Relaxed structures: I4/mcm Zr2Si(211) on Fm-3m CaO(100)

2 cells of Zr2Si(211) on 8 of CaO(100), with [11-3] along [010]; the film is strained by +4.2% and −1.6% in the plane and −0.2% along its normal. The learned potential PET-MAD placed the film on the substrate, for up to three pairs of terminations. DFT then relaxed up to 6 Å on each side of the interface, with the rest of the substrate held and the rest of the film rigid, and the same atoms of each slab alone.

The interface (64 Ca, 64 O, 20 Si and 40 Zr atoms), relaxed in r2SCAN+rVV10:
188
Lattice="-6.7783 6.7783 0 -3.3892 -10.1675 0 0 0 44.8" pbc="T T F"
O -3.39 -6.781 7.087
Ca -5.083 -5.087 7.056
O -6.779 -3.392 7.087
O -3.39 -3.392 7.087
Ca -8.472 -1.698 7.056
Ca -5.083 -1.698 7.056
Ca -1.694 -1.697 7.056
O -6.779 -0.003 7.087
O -3.39 -0.003 7.087
O -0.001 -0.003 7.087
Ca -8.472 1.692 7.056
Ca -5.083 1.692 7.056
Ca -1.694 1.692 7.056
O -6.779 3.386 7.087
O -3.39 3.386 7.087
Ca -5.083 5.081 7.056
Ca -3.389 -6.779 9.422
O -5.085 -5.084 9.432
O -1.695 -5.084 9.432
Ca -6.778 -3.39 9.422
Ca -3.389 -3.39 9.422
O -8.474 -1.695 9.432
O -5.085 -1.695 9.432
O -1.695 -1.695 9.432
Ca -6.778 -0.001 9.422
Ca -3.389 -0.001 9.422
O -5.085 1.694 9.432
O -1.695 1.694 9.432
Ca -6.778 3.388 9.422
Ca -3.389 3.388 9.422
O -5.085 5.084 9.432
Ca -6.778 6.777 9.422
O -3.389 -6.778 11.814
Ca -5.084 -5.084 11.814
Ca -1.695 -5.084 11.814
O -6.778 -3.389 11.814
O -3.389 -3.389 11.814
Ca -8.473 -1.695 11.814
Ca -5.084 -1.695 11.814
Ca -1.695 -1.695 11.814
O -6.778 0 11.814
O -3.389 0 11.814
O 0 0 11.814
Ca -5.084 1.695 11.814
Ca -1.695 1.695 11.814
O -6.778 3.389 11.814
O -3.389 3.389 11.814
Ca -5.084 5.084 11.814
Ca -3.389 -6.778 14.21
O -5.084 -5.084 14.21
O -1.695 -5.084 14.21
Ca -6.778 -3.389 14.21
Ca -3.389 -3.389 14.21
O -8.473 -1.695 14.21
O -5.084 -1.695 14.21
O -1.695 -1.695 14.21
Ca -6.778 0 14.21
Ca -3.389 0 14.21
Ca 0 0 14.21
O -5.084 1.695 14.21
O -1.695 1.695 14.21
Ca -6.778 3.389 14.21
Ca -3.389 3.389 14.21
O -5.084 5.084 14.21
O -3.389 -6.778 16.607
Ca -5.084 -5.084 16.607
Ca -1.695 -5.084 16.607
O -6.778 -3.389 16.607
O -3.389 -3.389 16.607
Ca -8.473 -1.695 16.607
Ca -5.084 -1.695 16.607
Ca -1.695 -1.695 16.607
O -6.778 0 16.607
O -3.389 0 16.607
O 0 0 16.607
Ca -5.084 1.695 16.607
Ca -1.695 1.695 16.607
O -6.778 3.389 16.607
O -3.389 3.389 16.607
Ca -5.084 5.084 16.607
Ca -3.389 -6.778 19.003
O -5.084 -5.084 19.003
O -1.695 -5.084 19.003
Ca -6.778 -3.389 19.003
Ca -3.389 -3.389 19.003
O -8.473 -1.695 19.003
O -5.084 -1.695 19.003
O -1.695 -1.695 19.003
Ca -6.778 0 19.003
Ca -3.389 0 19.003
Ca 0 0 19.003
O -5.084 1.695 19.003
O -1.695 1.695 19.003
Ca -6.778 3.389 19.003
Ca -3.389 3.389 19.003
O -5.084 5.084 19.003
O -3.39 -6.775 21.335
Ca -8.47 -1.669 21.347
Ca -5.097 5.058 21.341
Ca -5.072 -5.091 21.354
O -6.789 -3.402 21.371
Ca -5.085 -1.685 21.367
Ca -1.678 -1.69 21.45
O -6.75 -0.033 21.378
Ca -8.446 1.722 21.405
Ca -5.094 1.678 21.391
Ca -1.707 1.68 21.4
O -3.415 3.404 21.372
O -6.766 3.455 21.42
O -6.769 6.734 21.441
O -3.392 -3.313 21.468
O -3.38 -0.07 21.456
O -5.099 -5.076 23.564
O -1.671 -5.004 23.635
O -8.441 -1.686 23.559
O -5.099 1.64 23.573
O -5.096 -8.45 23.691
Ca -3.381 -6.739 23.737
Ca -6.845 -3.456 23.718
Ca -6.7 -6.83 23.768
Ca -3.327 -9.934 23.863
Ca -3.462 -3.528 23.907
Ca -6.867 -0.008 23.884
Ca -3.438 0.131 24.05
Ca -6.708 3.242 24.06
O -8.304 -5.178 24.364
O -5.283 -1.891 24.397
O -1.469 -1.525 24.356
Zr -1.111 -1.176 26.409
Zr -7.932 -5.273 26.467
Zr -5.718 -2.423 26.471
Si -4.74 1.944 26.452
Si -3.014 -6.529 26.565
Zr -5.443 -7.905 26.939
Zr -2.672 -3.831 27.174
Zr -7.197 0.658 27.262
Zr -9.029 -2.272 27.367
Si -5.142 -5.119 27.471
Zr -3.935 -0.464 27.534
Si -6.648 3.318 27.487
Si -7.03 -3.699 28.77
Si -1.971 -1.93 28.952
Zr -3.085 -6.497 29.211
Zr -4.734 1.99 29.203
Zr -1.502 0.761 29.442
Zr -6.568 -0.975 29.476
Zr -4.371 -3.287 29.608
Zr -6.028 5.206 29.552
Zr -6.146 -6.193 29.924
Zr -7.834 2.301 29.94
Si -8.975 -2.263 30.159
Si -3.873 -0.564 30.234
Si -4.153 -7.615 31.471
Si -5.848 0.858 31.471
Zr -6.981 -3.65 31.702
Zr -1.898 -1.956 31.702
Zr -3.709 -4.88 32.03
Zr -5.404 3.593 32.03
Zr -8.225 -0.447 32.194
Zr -3.142 1.247 32.194
Zr -10.032 -3.374 32.524
Zr -4.948 -1.679 32.524
Si -6.086 -6.188 32.753
Si -7.78 2.285 32.753
Si -8.042 -4.767 34.042
Si -2.958 -3.072 34.042
Zr -4.105 -7.611 34.318
Zr -5.799 0.862 34.318
Zr -7.57 -2.034 34.659
Zr -2.486 -0.339 34.659
Zr -5.342 -4.381 34.78
Zr -7.036 4.092 34.78
Zr -2.091 -5.625 35.073
Zr -3.786 2.848 35.073
Si -9.927 -3.372 35.296
Si -4.843 -1.678 35.296
Si -6.932 -0.179 36.731
Si -1.848 1.515 36.731
Zr -7.96 -4.785 36.824
Zr -2.876 -3.091 36.824
Zr -4.706 -5.997 37.182
Zr -6.401 2.476 37.182
Zr -9.255 -1.577 37.261
Zr -4.172 0.118 37.261
Zr -5.969 -2.71 37.515
Zr -0.885 -1.015 37.515
Si -2.041 -5.625 37.829
Si -3.735 2.848 37.829

The strained slab of I4/mcm Zr2Si(211) alone (20 Si and 40 Zr atoms), relaxed in r2SCAN+rVV10:
60
Lattice="-6.7783 6.7783 0 -3.3892 -10.1675 0 0 0 25.6" pbc="T T F"
Si -3.037 -6.502 7.09
Si -4.731 1.971 7.09
Zr -5.96 -2.584 7.407
Zr -0.877 -0.89 7.407
Zr -7.743 -5.412 7.608
Zr -2.659 -3.717 7.608
Zr -5.499 -7.791 7.735
Zr -7.194 0.682 7.735
Zr -9.006 -2.245 8.107
Zr -3.922 -0.551 8.107
Si -4.976 -5.143 8.202
Si -6.671 3.33 8.202
Si -7.049 -3.663 9.622
Si -1.965 -1.968 9.622
Zr -3.046 -6.484 9.854
Zr -4.741 1.989 9.854
Zr -6.568 -0.942 10.125
Zr -1.484 0.753 10.125
Zr -4.33 -3.283 10.264
Zr -6.024 5.19 10.264
Zr -6.133 -6.202 10.598
Zr -7.828 2.271 10.598
Si -8.946 -2.257 10.876
Si -3.862 -0.563 10.876
Si -4.14 -7.616 12.156
Si -5.835 0.857 12.156
Zr -6.968 -3.651 12.387
Zr -1.885 -1.957 12.387
Zr -3.696 -4.881 12.715
Zr -5.391 3.592 12.715
Zr -8.212 -0.448 12.879
Zr -3.129 1.247 12.879
Zr -10.019 -3.375 13.209
Zr -4.935 -1.68 13.209
Si -6.073 -6.188 13.438
Si -7.767 2.285 13.438
Si -8.029 -4.768 14.726
Si -2.945 -3.073 14.726
Zr -4.092 -7.612 15.003
Zr -5.786 0.861 15.003
Zr -7.557 -2.035 15.344
Zr -2.473 -0.34 15.344
Zr -5.329 -4.382 15.465
Zr -7.023 4.091 15.465
Zr -2.078 -5.626 15.758
Zr -3.772 2.847 15.758
Si -9.913 -3.373 15.981
Si -4.83 -1.678 15.981
Si -6.919 -0.18 17.416
Si -1.835 1.514 17.416
Zr -7.947 -4.786 17.509
Zr -2.863 -3.092 17.509
Zr -4.693 -5.998 17.867
Zr -9.242 -1.578 17.946
Zr -4.159 0.117 17.946
Zr -6.388 2.475 17.867
Zr -5.956 -2.71 18.2
Zr -0.872 -1.016 18.2
Si -2.028 -5.626 18.514
Si -3.722 2.847 18.514
